Relaxed crystal structures

Cs2ZnSnS4 (C2/c), relaxed in r2SCAN+rVV10:
{"group": "C2/c", "cell": {"a": 10.922, "b": 10.876, "c": 16.276, "beta": 100.68}, "sites": [["Cs", "8f", 0.4644, 0.1849, 0.1057], ["Cs", "8f", 0.2169, 0.0571, 0.6056], ["Zn", "8f", 0.404, 0.1774, 0.8269], ["Sn", "8f", 0.151, 0.0738, 0.3362], ["S", "4e", 0, 0.9367, 0.25], ["S", "4e", 0, 0.4502, 0.25], ["S", "8f", 0.208, 0.4333, 0.0813], ["S", "8f", 0.2533, 0.197, 0.249], ["S", "8f", 0.459, 0.3069, 0.5774]]}

CsZnInTe3 (C2/c), relaxed in r2SCAN+rVV10:
{"group": "C2/c", "cell": {"a": 12.282, "b": 12.282, "c": 24.159, "beta": 97.3}, "sites": [["Cs", "8f", 0.9174, 0.1872, 0.4205], ["Cs", "8f", 0.168, 0.4378, 0.4209], ["Zn", "4e", 0, 0.062, 0.25], ["Zn", "4e", 0, 0.5632, 0.25], ["Zn", "8f", 0.2495, 0.8126, 0.2501], ["In", "8f", 0.0308, 0.8126, 0.3737], ["In", "8f", 0.2813, 0.0627, 0.3751], ["Te", "8f", 0.8795, 0.9486, 0.3126], ["Te", "8f", 0.1303, 0.1984, 0.314], ["Te", "8f", 0.1517, 0.6764, 0.3127], ["Te", "8f", 0.4019, 0.9268, 0.3141], ["Te", "8f", 0.1737, 0.937, 0.4479], ["Te", "8f", 0.4251, 0.1883, 0.448]]}

Cs2Zn3SnTe6 (C2/c), relaxed in r2SCAN+rVV10:
{"group": "C2/c", "cell": {"a": 12.11, "b": 12.11, "c": 24.023, "beta": 97.26}, "sites": [["Cs", "8f", 0.9163, 0.1855, 0.4208], ["Cs", "8f", 0.17, 0.4387, 0.4234], ["Zn", "4e", 0, 0.0499, 0.25], ["Zn", "4e", 0, 0.5745, 0.25], ["Zn", "8f", 0.2378, 0.8124, 0.2503], ["Zn", "8f", 0.0297, 0.8122, 0.3699], ["Sn", "8f", 0.2818, 0.0628, 0.3765], ["Te", "8f", 0.8843, 0.9443, 0.3167], ["Te", "8f", 0.1304, 0.198, 0.3127], ["Te", "8f", 0.1486, 0.6801, 0.3169], ["Te", "8f", 0.4014, 0.9271, 0.313], ["Te", "8f", 0.1685, 0.9327, 0.4438], ["Te", "8f", 0.4284, 0.1925, 0.4443]]}

Cs2Zn3SiTe6 (C2/c), relaxed in r2SCAN+rVV10:
{"group": "C2/c", "cell": {"a": 11.952, "b": 11.952, "c": 23.674, "beta": 97.25}, "sites": [["Cs", "8f", 0.9191, 0.1878, 0.4269], ["Cs", "8f", 0.1675, 0.4374, 0.4234], ["Zn", "4e", 0, 0.0506, 0.25], ["Zn", "4e", 0, 0.574, 0.25], ["Zn", "8f", 0.238, 0.8128, 0.2491], ["Zn", "8f", 0.0303, 0.812, 0.3692], ["Si", "8f", 0.2813, 0.062, 0.374], ["Te", "8f", 0.8836, 0.9472, 0.3184], ["Te", "8f", 0.1384, 0.1896, 0.3165], ["Te", "8f", 0.1518, 0.6788, 0.3174], ["Te", "8f", 0.3938, 0.934, 0.3159], ["Te", "8f", 0.1784, 0.9424, 0.4385], ["Te", "8f", 0.417, 0.1812, 0.4379]]}

Cs2HgZn2SiTe6 (C2/c), relaxed in r2SCAN+rVV10:
{"group": "C2/c", "cell": {"a": 12.073, "b": 12.206, "c": 23.768, "beta": 97.44}, "sites": [["Cs", "8f", 0.9142, 0.1955, 0.4282], ["Cs", "8f", 0.1744, 0.4276, 0.4236], ["Zn", "4e", 0, 0.0484, 0.25], ["Zn", "4e", 0, 0.5743, 0.25], ["Hg", "8f", 0.2327, 0.8116, 0.2485], ["Zn", "8f", 0.0322, 0.8112, 0.3721], ["Si", "8f", 0.2826, 0.0608, 0.3759], ["Te", "8f", 0.8931, 0.9527, 0.3234], ["Te", "8f", 0.1349, 0.1806, 0.3196], ["Te", "8f", 0.1464, 0.6717, 0.322], ["Te", "8f", 0.3991, 0.9406, 0.3186], ["Te", "8f", 0.1862, 0.9373, 0.44], ["Te", "8f", 0.4125, 0.1843, 0.4389]]}

Cs2HgZn2SnTe6 (C2/c), relaxed in r2SCAN+rVV10:
{"group": "C2/c", "cell": {"a": 12.259, "b": 12.352, "c": 24.059, "beta": 97.27}, "sites": [["Cs", "8f", 0.9081, 0.1972, 0.4219], ["Cs", "8f", 0.1775, 0.4298, 0.4236], ["Zn", "4e", 0, 0.0512, 0.25], ["Zn", "4e", 0, 0.5755, 0.25], ["Hg", "8f", 0.2298, 0.8135, 0.2501], ["Zn", "8f", 0.0306, 0.8133, 0.3735], ["Sn", "8f", 0.2818, 0.0635, 0.3777], ["Te", "8f", 0.8941, 0.9522, 0.3217], ["Te", "8f", 0.1261, 0.1922, 0.3155], ["Te", "8f", 0.1414, 0.6744, 0.3217], ["Te", "8f", 0.4066, 0.9346, 0.3155], ["Te", "8f", 0.1764, 0.9283, 0.445], ["Te", "8f", 0.4207, 0.1983, 0.4451]]}

K2HgZn2SnTe6 (C2/c), relaxed in r2SCAN+rVV10:
{"group": "C2/c", "cell": {"a": 12.25, "b": 12.274, "c": 22.429, "beta": 98.52}, "sites": [["K", "8f", 0.9022, 0.2006, 0.414], ["K", "8f", 0.1891, 0.4192, 0.4184], ["Zn", "4e", 0, 0.0498, 0.25], ["Zn", "4e", 0, 0.5709, 0.25], ["Hg", "8f", 0.2276, 0.8108, 0.2502], ["Zn", "8f", 0.0374, 0.81, 0.3848], ["Sn", "8f", 0.2874, 0.0604, 0.3888], ["Te", "8f", 0.8999, 0.9502, 0.3279], ["Te", "8f", 0.1288, 0.1892, 0.321], ["Te", "8f", 0.1431, 0.6696, 0.3276], ["Te", "8f", 0.4097, 0.9322, 0.3209], ["Te", "8f", 0.1999, 0.9105, 0.4597], ["Te", "8f", 0.4175, 0.207, 0.4598]]}

K2HgZn2GeTe6 (C2/c), relaxed in r2SCAN+rVV10:
{"group": "C2/c", "cell": {"a": 12.128, "b": 12.101, "c": 22.288, "beta": 99.67}, "sites": [["K", "8f", 0.913, 0.1878, 0.4185], ["K", "8f", 0.1954, 0.4088, 0.4203], ["Zn", "4e", 0, 0.0382, 0.25], ["Zn", "4e", 0, 0.559, 0.25], ["Hg", "8f", 0.231, 0.799, 0.2493], ["Zn", "8f", 0.0437, 0.7975, 0.3843], ["Ge", "8f", 0.2921, 0.0473, 0.387], ["Te", "8f", 0.9019, 0.9393, 0.329], ["Te", "8f", 0.1367, 0.1719, 0.3245], ["Te", "8f", 0.1497, 0.6564, 0.3278], ["Te", "8f", 0.4087, 0.9242, 0.3236], ["Te", "8f", 0.2118, 0.907, 0.4568], ["Te", "8f", 0.4242, 0.1808, 0.4558]]}

Rb2HgZn2GeTe6 (C2/c), relaxed in r2SCAN+rVV10:
{"group": "C2/c", "cell": {"a": 12.11, "b": 12.179, "c": 23.035, "beta": 98.19}, "sites": [["Rb", "8f", 0.9096, 0.196, 0.4228], ["Rb", "8f", 0.1832, 0.4212, 0.4216], ["Zn", "4e", 0, 0.0468, 0.25], ["Zn", "4e", 0, 0.5693, 0.25], ["Hg", "8f", 0.232, 0.8083, 0.2491], ["Zn", "8f", 0.0356, 0.8078, 0.3778], ["Ge", "8f", 0.286, 0.0576, 0.3815], ["Te", "8f", 0.8961, 0.9493, 0.3256], ["Te", "8f", 0.1331, 0.1812, 0.3215], ["Te", "8f", 0.1464, 0.6675, 0.3246], ["Te", "8f", 0.405, 0.934, 0.3207], ["Te", "8f", 0.194, 0.9246, 0.4487], ["Te", "8f", 0.4172, 0.1884, 0.448]]}

Rb2HgZn2GeTe6 (P21), relaxed in r2SCAN+rVV10:
{"group": "P2_1", "cell": {"a": 8.877, "b": 7.113, "c": 13.025, "beta": 89.12}, "sites": [["Rb", "2a", 0.1271, 0.3488, 0.4385], ["Rb", "2a", 0.6393, 0.375, 0.4437], ["Zn", "2a", 0.8674, 0.4933, 0.0454], ["Zn", "2a", 0.3789, 0.5079, 0.0561], ["Ge", "2a", 0.8692, 0.0056, 0.2376], ["Hg", "2a", 0.3643, 0.0529, 0.2342], ["Te", "2a", 0.8708, 0.8739, 0.0449], ["Te", "2a", 0.3785, 0.8775, 0.0409], ["Te", "2a", 0.8936, 0.3656, 0.2309], ["Te", "2a", 0.3873, 0.4326, 0.2472], ["Te", "2a", 0.1017, 0.8565, 0.3266], ["Te", "2a", 0.6345, 0.8819, 0.3387]]}
